Relaxed structures from a DFT study of interstitial P in ScAl7N8 (Cm)

They can include metastable forms and reference structures, such as a clean host or a free molecule. Learned potentials proposed many of the starting structures, and made any amorphous part.

A periodic cell (Al56N64PSc8, charge +2, atomic moments summing to 0.5 μB), relaxed in r2SCAN:
129
Lattice="-10.0372 -6.3218 -0.0035 10.0372 -6.3218 0.0035 0.0141 -6.3218 10.9645" pbc="T T T"
N 2.05 -9.482 0.006
Sc 9.967 -6.38 0.044
Sc -0.058 -6.271 0.016
N 2.03 -6.306 0.006
N 7.026 -6.337 0.019
Al 2.531 -11.112 0.94
Al -2.447 -11.041 0.946
Al -7.433 -7.876 0.931
Al -2.451 -7.937 0.938
Al 2.552 -7.867 0.942
Al 2.612 -4.769 0.942
Al -2.762 -4.725 0.909
N -0.548 -10.972 0.96
N -0.549 -7.978 0.962
Al 7.102 -7.965 0.957
N -5.564 -7.817 0.972
N 4.487 -7.787 0.986
N -5.602 -4.88 0.978
N 4.467 -4.838 0.99
N -0.578 -4.47 1.036
N -0.341 -1.854 1.101
P -1.209 -3.077 1.77
Al -4.961 -11.074 2.748
N -3.064 -11.067 2.742
Al 0.051 -11.014 2.73
Al -4.965 -7.889 2.741
N -3.056 -7.895 2.739
Al 0.057 -7.944 2.733
N 1.963 -11.053 2.756
N -7.957 -7.901 2.75
N 1.968 -7.91 2.753
Al 4.957 -7.854 2.793
N 6.847 -7.833 2.828
Al 0.16 -4.872 2.83
Al -5.051 -4.784 2.751
N -3.154 -4.801 2.766
N 1.98 -4.718 2.76
Al 0.269 -14.128 3.06
N -0.717 -3.222 3.347
N -0.607 -9.472 3.528
N -0.545 -12.564 3.632
Al -2.494 -9.482 3.633
N -5.61 -6.337 3.56
N 4.377 -6.286 3.562
Al -2.447 -12.61 3.66
Al 2.577 -12.624 3.67
Al -7.385 -9.467 3.689
N -5.494 -9.486 3.659
Al 2.579 -9.487 3.667
N 4.504 -9.488 3.675
Al 7.27 -9.492 3.674
N -0.519 -6.355 3.655
Al -2.453 -6.347 3.655
Al 2.53 -6.326 3.672
Sc 0.009 -15.72 5.413
Al 0.062 -12.689 5.495
Sc -5 -12.644 5.482
N -2.932 -12.646 5.478
N 2.017 -12.636 5.496
N -7.954 -9.492 5.484
Al -4.953 -9.488 5.509
N -2.997 -9.488 5.487
Sc 0.002 -9.496 5.476
N 2.078 -9.484 5.481
Al 5.026 -9.484 5.547
N 6.995 -9.485 5.518
Sc -4.99 -6.319 5.489
N -2.917 -6.322 5.474
Al 0.044 -6.319 5.532
N 1.983 -6.326 5.495
Al -2.461 -14.203 6.437
Al 2.575 -14.236 6.417
Al -7.477 -11.055 6.42
Al -2.437 -11.087 6.412
Al 2.565 -11.053 6.424
Al 7.607 -11.082 6.428
N -5.591 -10.978 6.449
N -5.58 -7.996 6.449
Al -2.445 -7.893 6.413
Al 2.557 -7.913 6.422
N -0.556 -4.809 6.439
N -0.592 -14.137 6.506
N -0.555 -11.181 6.457
N 4.445 -10.976 6.48
N 4.438 -7.986 6.475
N -0.563 -7.814 6.467
Al -4.961 -14.235 8.22
N -3.06 -14.239 8.24
Al 0.044 -14.21 8.24
N 1.945 -14.198 8.227
N -8.097 -11.093 8.223
Al -4.98 -11.054 8.201
N -3.064 -11.064 8.213
Al 0.057 -11.1 8.198
N 1.958 -11.074 8.237
Al 5.091 -11.054 8.221
N 6.996 -11.061 8.239
Al -4.978 -7.922 8.204
N -3.066 -7.912 8.216
Al 0.057 -7.875 8.207
N 1.959 -7.9 8.237
Al 0.04 -4.76 8.213
N -5.671 -9.487 8.946
N 4.459 -9.487 9.006
Al -2.412 -15.809 9.131
N -0.493 -15.808 9.141
Al 2.493 -15.809 9.068
Al 7.553 -12.657 9.108
Al -7.461 -12.646 9.13
N -5.536 -12.645 9.135
Al -2.494 -12.647 9.097
N -0.6 -12.637 9.055
Al 2.584 -12.644 9.13
N 4.507 -12.645 9.14
Al -2.47 -9.488 9.093
N -0.519 -9.485 9.123
Al 2.606 -9.489 9.058
N -0.595 -6.33 9.051
N -3.143 -9.506 10.845
Al 0.302 -9.484 10.78
Sc 4.819 -15.83 10.898
N 2.132 -9.501 10.937
Sc 5.049 -9.487 10.947
N -2.916 -15.814 10.955
Al 0.077 -15.804 10.963
N -8.007 -12.667 10.955
Al -4.976 -12.672 10.958
N -3.004 -12.659 10.962
Al 5.06 -12.615 10.96

A periodic cell (Al56N64PSc8, charge +4, atomic moments summing to 0.7 μB), relaxed in r2SCAN:
129
Lattice="-10.0372 -6.3218 -0.0035 10.0372 -6.3218 0.0035 0.0141 -6.3218 10.9645" pbc="T T T"
Al 0.09 -9.482 0.003
N 2.092 -9.483 0.011
N -8.001 -6.345 0.001
Sc -0.052 -6.279 0.005
N 2.038 -6.299 0.005
Sc -0.054 -0.042 0.005
Al 2.571 -11.111 0.941
Al -2.43 -11.023 0.943
Al -7.421 -7.884 0.933
Al -2.43 -7.943 0.943
Al 2.573 -7.855 0.94
Al 7.041 -7.851 0.917
Al -2.975 -4.793 0.913
Al 2.617 -4.759 0.937
N -0.527 -10.987 0.966
N -0.527 -7.977 0.965
N -5.57 -7.827 0.988
N 4.54 -7.765 0.978
N -5.506 -4.88 0.975
N 4.467 -4.816 0.991
N -0.55 -4.469 1.058
N -0.54 -1.852 1.058
P -1.227 -3.156 1.756
Al -4.947 -11.069 2.746
N -3.04 -11.075 2.743
Al 0.08 -11.018 2.736
Al -4.947 -7.896 2.746
N -3.04 -7.891 2.743
Al 0.081 -7.947 2.735
Al 0.207 -14.079 2.829
N 1.995 -11.054 2.752
Al 4.98 -11.112 2.786
N -8.024 -7.914 2.755
N 1.997 -7.911 2.751
Al 4.979 -7.855 2.789
N 6.913 -7.863 2.785
Al 0.203 -4.884 2.829
N -3.123 -4.781 2.78
N 2.01 -4.728 2.758
N -0.679 -3.159 3.328
N -0.589 -9.482 3.531
Al -2.479 -9.483 3.64
N -5.62 -6.351 3.558
N 4.416 -6.292 3.561
Al -2.426 -12.61 3.67
N -0.5 -12.619 3.662
Al 2.563 -12.63 3.673
Al -7.385 -9.482 3.678
N -5.5 -9.483 3.659
Al 2.598 -9.483 3.671
N 4.542 -9.483 3.676
Al 7.221 -9.483 3.711
Al -2.426 -6.355 3.67
N -0.5 -6.346 3.662
Al 2.561 -6.335 3.673
Sc 9.986 -9.482 5.432
Sc -4.993 -12.632 5.492
N -2.918 -12.642 5.478
Al 0.063 -12.633 5.534
N 1.997 -12.644 5.492
N -8.021 -9.483 5.452
Al -4.947 -9.483 5.507
N -2.997 -9.483 5.49
Sc 0.016 -9.482 5.481
N 2.091 -9.483 5.477
N 7.013 -9.483 5.533
Sc -4.992 -6.333 5.493
N -2.917 -6.323 5.478
Al 0.063 -6.331 5.533
N 1.996 -6.321 5.492
Al 5.025 -9.483 5.564
Al -2.448 -14.195 6.437
N -0.557 -14.154 6.449
Al 2.557 -14.242 6.415
Al -2.446 -11.071 6.423
Al 2.568 -11.055 6.424
Al 7.59 -11.091 6.441
Al -7.481 -11.045 6.412
N -5.598 -10.962 6.447
N -5.598 -8.003 6.447
Al -2.445 -7.894 6.423
Al 2.568 -7.911 6.424
N -0.557 -4.81 6.448
N -0.565 -11.159 6.468
N 4.447 -10.984 6.474
N 4.448 -7.981 6.474
N -0.565 -7.806 6.468
Al -4.952 -14.239 8.216
N -3.045 -14.238 8.233
Al 0.057 -14.215 8.224
N 1.95 -14.201 8.224
Al -9.981 -11.073 8.22
N -8.088 -11.087 8.221
Al -4.983 -11.052 8.2
N -3.067 -11.054 8.234
Al 0.061 -11.095 8.203
N 1.957 -11.068 8.235
Al 5.085 -11.048 8.219
N 6.992 -11.05 8.237
Al -4.983 -7.914 8.2
N -3.068 -7.912 8.234
Al 0.061 -7.87 8.203
N 1.957 -7.898 8.235
N -0.595 -12.644 9.044
N -5.648 -9.483 8.958
N 4.457 -9.483 9.015
N -0.596 -6.322 9.043
Al -2.398 -15.805 9.133
N -0.477 -15.804 9.142
Al 2.509 -15.805 9.066
Al -7.456 -12.648 9.118
N -5.537 -12.649 9.126
Al -2.487 -12.649 9.091
Al 2.581 -12.64 9.121
N 4.499 -12.638 9.129
Al 7.55 -12.639 9.095
Al -2.456 -9.483 9.107
N -0.525 -9.483 9.119
Al 2.603 -9.483 9.058
Al 0.28 -9.483 10.761
Sc -4.964 -15.804 10.943
Sc 4.828 -15.808 10.895
Al -4.993 -12.713 10.934
N -3.015 -12.692 10.95
Al 5.043 -12.572 10.936
N -3.058 -9.483 10.947
N 2.098 -9.483 10.948
N -2.896 -15.805 10.958
N 7.021 -12.596 10.954

A periodic cell (Al28N32PSc4, charge -3), relaxed in r2SCAN:
65
Lattice="-5.0116 6.3218 5.4805 5.0116 6.3218 -5.4805 -5.0257 6.3218 -5.484" pbc="T T T"
Al -0.033 11.156 -8.273
N -0.691 9.624 -7.509
Al -2.575 9.504 -7.446
Al -2.501 12.711 -7.414
N -0.579 12.708 -7.364
Sc -0.065 9.381 -5.562
N -3.028 9.478 -5.593
N -2.945 12.699 -5.598
Sc 4.649 6.421 -5.463
Al -4.968 9.538 -5.477
N 2 9.565 -5.486
N -3.127 15.877 -5.459
N -3.243 6.367 -5.408
Sc -5 12.629 -5.421
Al 0.274 6.241 -5.293
N 2.235 6.635 -5.261
Al -2.404 11.094 -4.785
N -0.548 11.142 -4.656
N -5.561 14.344 -4.565
Al -2.477 14.265 -4.609
Al -2.533 7.894 -4.532
N -5.649 10.961 -4.49
N -5.684 17.313 -4.53
N -0.642 7.795 -4.416
N -5.569 8.157 -4.441
Al 2.597 8.163 -4.415
N -2.968 11.037 -3.108
Al -4.898 14.517 -2.885
N 1.86 4.803 -2.797
Al -0.136 11.081 -2.827
N -3.036 14.314 -2.76
N -3.144 4.793 -2.698
Al -0.041 4.799 -2.697
Al -4.994 7.973 -2.714
N -3.112 7.977 -2.688
Al -0.06 7.954 -2.68
N 1.853 8.002 -2.679
Al -4.82 10.924 -2.711
N -0.703 12.655 -2.002
N -0.653 6.364 -1.863
N -5.744 9.462 -1.943
Al -2.47 3.226 -1.808
N -0.581 3.199 -1.806
Al -2.533 6.389 -1.806
Al -7.59 9.566 -1.805
N -0.629 9.554 -1.833
Al -2.688 12.527 -1.815
Al -7.933 12.686 -1.782
P -5.718 12.8 -1.826
Al -2.572 9.649 -1.725
N -3.706 11.142 -0.894
N -3.055 6.298 0.03
Al -4.996 6.377 -0.028
Al -0.065 9.543 -0.03
Sc -4.927 9.653 -0.047
N -2.854 9.228 0.137
Al -2.571 11.02 0.762
N -5.638 7.861 0.899
Al -7.585 11.155 0.949
Al -2.507 4.756 0.969
Al -2.44 7.789 1.037
N -5.732 11.2 1.093
N -3.239 4.761 2.738
Al -5.144 7.934 2.677
N -3.268 7.931 2.737

A periodic cell (Al28N32PSc4, charge -3), relaxed in r2SCAN:
65
Lattice="-5.0116 6.3218 5.4805 5.0116 6.3218 -5.4805 -5.0257 6.3218 -5.484" pbc="T T T"
Al 0.032 11.088 -7.966
Al -2.488 9.453 -7.251
N -0.598 9.453 -7.273
Al -2.686 15.776 -7.28
Al -2.456 12.632 -7.239
N -0.553 12.713 -7.246
Al -4.984 9.453 -5.458
N -3.093 9.453 -5.486
Sc -5.024 12.741 -5.484
N -2.958 6.287 -5.41
N 2.083 9.453 -5.424
N -2.955 12.618 -5.409
Sc -0.036 9.453 -5.284
N -2.824 15.775 -5.225
N -0.463 7.535 -4.671
N -0.461 11.372 -4.676
Al -4.716 15.778 -4.736
N -5.594 7.922 -4.556
N -5.595 10.983 -4.555
Al 2.567 7.854 -4.537
Al -2.323 7.988 -4.435
Al -2.322 10.917 -4.433
Al -2.367 14.118 -4.434
N -5.588 14.234 -4.192
N -5.59 17.319 -4.187
N -1.242 9.456 -3.503
Al -0.022 7.847 -2.883
Al -0.021 11.062 -2.888
N 1.951 7.811 -2.754
Al -5.051 7.898 -2.775
Al -5.052 11.008 -2.774
Al 0.07 4.71 -2.691
N -3.188 7.825 -2.685
N -3.189 11.085 -2.683
N -3.067 4.705 -2.625
N 1.963 4.717 -2.648
N -3.068 14.204 -2.627
Al -4.98 14.143 -2.488
N -0.617 6.273 -1.973
N -5.753 9.453 -1.998
Al -2.432 9.454 -1.96
N -0.617 12.638 -1.979
Al -2.429 3.132 -1.752
N -0.53 3.133 -1.805
Al -2.473 6.33 -1.82
N -5.563 12.518 -1.765
Al -7.466 12.6 -1.759
Al -2.473 12.58 -1.819
P -0.263 9.455 -1.276
Sc -5.075 9.454 -0.051
N -2.922 6.372 0.029
Al -4.853 6.464 -0.018
Al -4.856 12.444 -0.015
N -2.924 12.532 0.029
Sc -0.001 12.482 -0.004
N -3.005 9.454 0.066
Al -2.445 4.729 0.945
N -5.515 7.833 1.039
Al -2.421 7.943 1.015
Al -2.422 10.962 1.018
Al -7.381 11.11 1.047
N -5.517 11.074 1.041
N -3.059 4.777 2.727
Al -4.94 7.879 2.787
N -3.047 7.869 2.828

A periodic cell (Al56N64PSc8, charge -1), relaxed in r2SCAN:
129
Lattice="-10.0372 -6.3218 -0.0035 10.0372 -6.3218 0.0035 0.0141 -6.3218 10.9645" pbc="T T T"
N -2.953 -9.485 0.01
Al 0.015 -9.489 0.044
N 1.962 -9.461 0.001
Al -4.992 -6.315 0.023
N -3.04 -6.317 0.037
Sc -0.014 -6.318 0.017
Al 5.03 -6.314 0.021
N 6.989 -6.319 0.017
N -2.947 -3.154 0.003
N 1.943 -3.159 0.026
Al 0 -3.149 0.045
Al -2.476 -11.046 0.947
Al 2.549 -11.029 0.862
Al -7.497 -7.91 0.889
Al -2.456 -7.92 0.948
Al 2.526 -7.877 0.937
Al 2.526 -4.753 0.942
Al -2.456 -4.719 0.949
N -0.601 -10.976 1.004
N -0.581 -7.998 1.003
Al 7.562 -7.911 0.955
N -5.611 -7.816 0.956
N 4.409 -7.798 0.976
N -5.603 -4.812 0.952
N 4.412 -4.824 0.974
N -0.582 -4.638 1.008
N -0.597 -1.66 1.012
N 1.94 -10.988 2.622
N -3.117 -11.065 2.743
N -8.087 -7.927 2.677
Al -4.929 -7.907 2.703
N 1.922 -7.897 2.747
Al 5.015 -7.879 2.732
N 6.915 -7.897 2.747
Al -4.93 -4.715 2.701
N -3.044 -4.723 2.748
N 1.926 -4.721 2.744
Al 5.024 -4.747 2.731
Al 0.032 -14.207 2.791
Al 0.024 -11.069 2.767
N -3.042 -7.905 2.751
Al 0.013 -7.916 2.771
Al 0.014 -4.699 2.784
Al 2.682 -12.61 3.245
N -5.503 -6.307 3.41
N 4.372 -6.311 3.533
Al -2.507 -12.641 3.601
N -0.637 -12.631 3.644
Al -7.445 -9.482 3.644
N -5.531 -9.47 3.632
N -0.612 -9.496 3.576
Al 2.558 -9.47 3.637
N 4.463 -9.478 3.628
Al 2.483 -6.308 3.639
N -0.614 -3.128 3.6
Al -2.504 -9.494 3.651
Al 7.537 -9.463 3.668
Al -2.477 -6.313 3.676
N -0.545 -6.314 3.669
P 2.131 -12.451 5.342
Sc 0.099 -15.644 5.535
N -2.917 -12.664 5.485
Sc 4.827 -12.654 5.474
N -7.835 -9.636 5.453
Sc 0.027 -9.568 5.507
Al -5.016 -9.505 5.499
N -3.069 -9.49 5.488
Al 5.005 -9.474 5.473
N 6.888 -9.518 5.457
N 2.106 -9.352 5.486
N -3.028 -6.322 5.484
Al 0.009 -6.306 5.513
N 1.973 -6.32 5.492
Sc 5.038 -6.319 5.455
Al -0.579 -12.824 5.62
N 1.038 -13.629 5.745
Al -7.458 -11.115 6.43
Al 7.555 -11.068 6.398
Al -2.498 -7.88 6.406
N -0.596 -7.84 6.443
Al 2.555 -7.838 6.429
N -0.585 -4.796 6.439
Al 2.559 -14.432 6.504
Al -2.743 -14.326 6.511
N -0.698 -11.182 6.523
N -5.562 -11.019 6.486
Al -2.551 -11.042 6.467
N 4.486 -10.897 6.515
N -5.577 -8.061 6.504
N 4.456 -7.963 6.482
Al 2.645 -10.753 6.615
N -0.994 -14.351 6.692
Al -0.006 -14.221 8.231
N -8.105 -11.079 8.233
Al -0.007 -11.1 8.244
N 6.972 -11.038 8.246
Al -4.978 -7.928 8.236
N -3.075 -7.918 8.246
Al 0.01 -7.886 8.21
N 1.932 -7.88 8.241
Al 0.008 -4.747 8.206
N 1.93 -14.245 8.305
Al -5.005 -11.052 8.255
N -3.111 -11.052 8.282
N 1.899 -11.038 8.308
Al 5.078 -11.034 8.251
Al 4.961 -7.915 8.284
N -3.218 -14.247 8.35
N -5.654 -9.487 9.039
N 4.334 -9.498 9.046
N -0.627 -6.323 9.016
Al -2.43 -15.799 9.147
Al 2.499 -15.813 9.143
Al -2.533 -12.66 9.141
N -0.645 -12.655 9.057
Al 2.571 -12.651 9.132
Al -7.487 -12.631 9.14
N 4.496 -12.64 9.137
Al 7.53 -12.639 9.119
Al -2.437 -9.479 9.145
N -0.524 -15.825 9.188
N -5.586 -12.629 9.163
N -0.529 -9.478 9.152
Al 2.465 -9.464 9.177
Sc 5.036 -9.484 10.95
Sc 5.038 -15.784 10.954
N -7.978 -12.637 10.954
N 2.066 -12.634 10.96
Sc 10.018 -12.641 10.966

A periodic cell (Al28N32PSc4, charge -1), relaxed in r2SCAN:
65
Lattice="-5.0116 6.3218 5.4805 5.0116 6.3218 -5.4805 -5.0257 6.3218 -5.484" pbc="T T T"
Sc -0.039 12.643 -10.684
Al 0.151 10.825 -8.398
N -0.659 9.432 -7.477
Al -2.541 9.526 -7.36
Al -2.916 12.643 -7.358
Al -2.54 15.76 -7.36
P -0.763 12.646 -6.988
Al 0.017 6.321 -5.481
N -3.038 9.543 -5.499
N 1.974 9.519 -5.488
Al -4.996 9.556 -5.479
Sc -0.091 9.627 -5.521
Al -4.995 15.731 -5.478
N -3.038 15.742 -5.499
N -2.974 6.321 -5.447
N 1.957 6.321 -5.432
N -3.153 12.643 -5.441
Al -2.44 7.945 -4.61
N -0.584 7.861 -4.609
N -5.707 8.141 -4.561
N -5.707 17.145 -4.561
Al 2.461 7.956 -4.545
N -5.634 10.993 -4.473
Al -2.532 11.12 -4.492
Al -2.532 14.165 -4.493
N -5.633 14.294 -4.472
N -0.659 11.141 -4.252
Al -4.862 8.139 -2.917
N -2.939 4.512 -2.82
Al -0.136 4.713 -2.804
N 1.763 4.708 -2.782
N -4.629 6.32 -2.791
Al -0.136 7.929 -2.803
N 1.762 7.935 -2.782
N -2.94 8.129 -2.819
Al -5.015 11.105 -2.719
N -3.117 11.103 -2.673
Al -5.015 14.183 -2.718
N -3.117 14.183 -2.674
Al 0.016 11.073 -2.555
Al -2.763 6.321 -2.008
N -0.738 6.321 -2.045
N -5.671 9.535 -1.998
Al -2.435 3.084 -1.795
N -0.549 3.174 -1.769
N -0.549 9.467 -1.769
Al -2.435 9.558 -1.795
Al -7.498 12.643 -1.794
N -5.596 12.644 -1.814
Al -2.486 12.643 -1.776
N -0.596 12.643 -1.739
Sc -0.214 6.321 -0.054
Sc -5.104 9.335 -0.042
N -3.038 9.445 -0.008
N -3.012 6.321 0.054
Al -4.897 6.32 0.479
Al -7.451 11.019 0.87
Al -2.55 11.008 0.935
N -5.595 11.103 0.871
Al -2.479 4.705 0.971
Al -2.479 7.938 0.971
N -5.67 7.821 1.229
N -3.097 4.756 2.787
N -3.096 7.886 2.787
Al -4.995 7.89 2.926

A periodic cell (Al56N64PSc8, charge -1), relaxed in r2SCAN:
129
Lattice="-10.0372 -6.3218 -0.0035 10.0372 -6.3218 0.0035 0.0141 -6.3218 10.9645" pbc="T T T"
Al 0.015 -9.438 0.001
N -7.955 -6.322 0.04
Al -4.978 -6.322 0.022
N -3.04 -6.322 0.026
Sc -0.012 -6.322 0.029
Al 5.03 -6.322 0.039
N 6.981 -6.322 0.038
Al 0.015 -3.206 0
Sc 0.004 -12.644 0.215
Al -2.499 -11.019 0.936
Al 2.597 -11.033 0.923
N -0.652 -10.849 0.925
Al -7.44 -7.933 0.919
Al 2.525 -7.881 0.948
Al 7.538 -7.946 0.939
Al 2.525 -4.762 0.948
N -0.653 -1.795 0.924
N -0.6 -7.972 1.004
Al -2.494 -7.911 0.961
N -5.571 -7.819 0.962
N 4.39 -7.805 0.982
N -5.571 -4.824 0.961
N 4.39 -4.838 0.982
Al -2.494 -4.732 0.961
N -0.6 -4.672 1.004
N 0.436 -12.645 2.647
Al 0.175 -10.826 2.583
Al 0.176 -1.819 2.58
N -3.191 -11.024 2.704
N 2.089 -10.829 2.701
N -7.948 -8.137 2.697
Al 4.983 -7.917 2.732
N 6.847 -7.942 2.708
Al 4.983 -4.727 2.732
Al 4.988 -11.084 2.759
Al -5.049 -7.882 2.756
N -3.12 -7.882 2.77
Al 0.026 -7.871 2.762
N 1.938 -7.871 2.77
N -3.12 -4.762 2.77
Al 0.026 -4.773 2.762
N 1.938 -4.773 2.77
Al 2.289 -12.644 3.499
N -0.635 -9.415 3.515
N -5.75 -6.322 3.514
N -0.634 -3.228 3.515
Al -2.86 -12.644 3.623
Al -2.521 -9.489 3.623
Al 7.517 -9.477 3.627
N 4.42 -6.322 3.553
Al -7.424 -9.56 3.698
N -5.529 -9.503 3.707
N 4.508 -9.463 3.71
Al 2.613 -9.406 3.702
Al -2.468 -6.322 3.671
N -0.546 -6.321 3.693
Al 2.516 -6.322 3.656
P -0.698 -12.643 3.933
Sc 4.955 -12.644 5.439
Sc -0.056 -15.731 5.471
N -3.083 -12.644 5.535
N 2.041 -12.644 5.541
Sc -0.056 -9.556 5.471
N -8.007 -9.486 5.5
Al -4.955 -9.493 5.528
N -3.001 -9.498 5.506
N 2.03 -9.48 5.503
Al 5.082 -9.472 5.531
N 7.036 -9.467 5.509
N -2.978 -6.322 5.495
Al 0.038 -6.322 5.531
N 2.011 -6.322 5.519
Sc 4.901 -6.322 5.542
Al 0.168 -12.644 5.927
Al 2.584 -14.257 6.434
Al 7.583 -11.081 6.436
Al 2.584 -11.031 6.434
Al -2.454 -7.885 6.432
Al -2.484 -14.189 6.458
Al -2.484 -11.099 6.458
Al -7.518 -11.031 6.46
N 4.463 -10.964 6.477
N -5.632 -10.942 6.502
N -5.574 -8.002 6.474
N 4.405 -8.024 6.505
Al 2.519 -7.934 6.462
N -0.562 -7.823 6.485
N -0.562 -4.82 6.485
N -0.615 -14.157 6.642
N -0.615 -11.131 6.642
Al -4.999 -14.242 8.249
N 1.948 -14.204 8.248
N 1.949 -11.083 8.247
Al 5.071 -11.053 8.234
Al -5 -11.045 8.25
Al -4.966 -7.912 8.231
N -3.1 -14.233 8.263
Al 0.038 -14.231 8.332
Al -10.013 -11.092 8.271
N -8.103 -11.076 8.266
N -3.1 -11.054 8.264
Al 0.038 -11.057 8.331
N 6.979 -11.055 8.255
N -3.058 -7.911 8.251
Al 0.025 -7.873 8.274
N 1.934 -7.89 8.27
N -5.644 -9.47 9.024
N 4.394 -9.495 9.027
Al -2.442 -15.797 9.146
Al 2.516 -15.796 9.125
Al -2.511 -12.644 9.145
N -0.622 -12.644 9.085
Al 2.592 -12.644 9.149
N 4.506 -12.643 9.15
Al -2.442 -9.49 9.146
Al 2.516 -9.492 9.125
N -0.587 -6.322 9.128
N -0.532 -15.808 9.166
Al -7.477 -12.644 9.173
N -5.555 -12.643 9.151
Al 7.567 -12.643 9.164
N -0.532 -9.479 9.165
N -2.972 -15.779 10.953
N 1.985 -15.778 10.959
Sc 5.017 -15.789 10.958
N 2.066 -12.644 10.962
N -2.973 -9.508 10.953
N 1.986 -9.51 10.959
Sc 5.017 -9.498 10.957

A periodic cell (Al56N64PSc8, charge +5), relaxed in r2SCAN:
129
Lattice="-10.0372 -6.3218 -0.0035 10.0372 -6.3218 0.0035 0.0141 -6.3218 10.9645" pbc="T T T"
N -2.917 -9.468 0.005
N 2.036 -9.481 0.015
Al -4.966 -6.325 0.013
N -3.005 -6.326 0
N -2.912 -3.178 0.004
N 2.053 -3.178 0.019
Sc 5.048 -3.184 0.006
Sc -4.981 -3.144 0.001
N 7.157 -6.336 0.133
Al -2.286 -10.982 0.841
Al 7.784 -8.001 0.845
Al 2.583 -11.096 0.942
Al -7.455 -7.877 0.942
Al -2.415 -7.89 0.928
Al -2.421 -4.758 0.926
N -0.481 -10.941 0.969
N -0.501 -7.97 0.975
Al 2.482 -7.96 0.986
N -5.569 -7.832 0.979
N -5.57 -4.814 0.977
N -0.518 -4.673 0.971
Al 2.51 -4.686 1.019
N -0.451 -1.708 0.963
N 4.517 -7.717 1.064
N 4.543 -4.94 1.079
Al 5.933 -6.38 1.543
Al 0.05 -11.011 2.721
N -3.048 -7.898 2.738
Al -4.956 -7.85 2.73
Al -4.959 -4.794 2.73
N -3.053 -4.742 2.737
Al 0.059 -1.641 2.723
N -3.086 -11.314 2.776
N 1.923 -11.089 2.762
N -8.103 -7.894 2.765
Al 0.042 -7.918 2.756
N 2.016 -7.941 2.796
N 6.984 -7.65 2.765
Al 0.021 -4.719 2.752
N 1.958 -4.7 2.794
Al -5.172 -10.967 2.908
Al 4.628 -7.989 2.904
N -0.634 -9.495 3.533
N -5.624 -6.323 3.538
N -0.654 -3.143 3.531
Al 2.546 -12.651 3.647
N -0.721 -12.64 3.619
N 4.369 -6.302 3.557
P -2.401 -12.653 3.665
Al 2.529 -9.575 3.715
N 4.461 -9.578 3.712
Al 7.525 -9.516 3.668
Al -7.483 -9.427 3.697
N -5.551 -9.401 3.703
Al -2.488 -9.425 3.676
Al -2.409 -6.319 3.667
N -0.478 -6.323 3.669
Al 2.435 -6.297 3.7
N -2.9 -12.649 5.239
Al 0.04 -12.647 5.549
N 1.958 -12.648 5.475
N -7.975 -9.494 5.488
Al -4.983 -9.458 5.55
N -3.034 -9.48 5.482
Sc -0.013 -9.471 5.495
N 2.046 -9.483 5.5
N 6.99 -9.488 5.483
Sc -5.003 -6.323 5.479
N -2.935 -6.323 5.475
Al 0.037 -6.321 5.54
N 2.001 -6.323 5.527
Sc 4.992 -6.328 5.517
Sc -0.002 -3.178 5.481
Al 5.049 -9.512 5.551
Al -2.452 -14.261 6.402
Al 2.55 -14.251 6.407
N -0.603 -14.133 6.438
N -0.606 -11.166 6.442
Al 7.582 -11.095 6.444
Al -7.481 -11.047 6.448
Al -2.454 -11.036 6.405
Al 2.546 -11.047 6.411
Al -2.454 -7.869 6.446
N -5.58 -10.972 6.467
N 4.424 -10.985 6.473
N -5.609 -7.985 6.47
N 4.447 -8.001 6.469
Al 2.549 -7.924 6.45
N -0.578 -7.81 6.484
N -0.579 -4.83 6.48
Al -4.974 -14.244 8.237
N -3.063 -14.229 8.193
Al 0.01 -14.229 8.206
N 1.909 -14.249 8.202
Al -9.989 -11.089 8.231
N -8.079 -11.084 8.248
Al -4.971 -11.05 8.239
N -3.06 -11.065 8.197
Al 0.01 -11.067 8.208
N 1.908 -11.049 8.204
Al 5.058 -11.04 8.213
Al -4.98 -7.933 8.212
Al 0.05 -7.88 8.239
N 6.956 -11.061 8.26
N -3.081 -7.912 8.257
N 1.959 -7.889 8.254
Al 2.487 -12.648 8.937
N -0.591 -12.649 9.017
N 4.405 -12.647 9.029
N -5.614 -9.479 9.049
N 4.424 -9.494 9.05
N -0.62 -6.323 9.044
Al -2.421 -15.803 9.114
N -0.51 -15.808 9.14
Al 2.537 -15.818 9.106
Al -7.417 -12.648 9.132
N -5.505 -12.647 9.138
Al -2.485 -12.648 9.106
Al 7.537 -12.648 9.141
Al -2.415 -9.491 9.114
N -0.504 -9.486 9.141
Al 2.539 -9.48 9.107
Al 4.193 -12.637 10.815
Sc -9.959 -12.642 10.934
Sc 0.087 -12.639 10.921
N 2.278 -12.64 10.944
Al 0.099 -15.78 10.953
N -7.91 -12.647 10.959
Al 0.115 -9.518 10.953
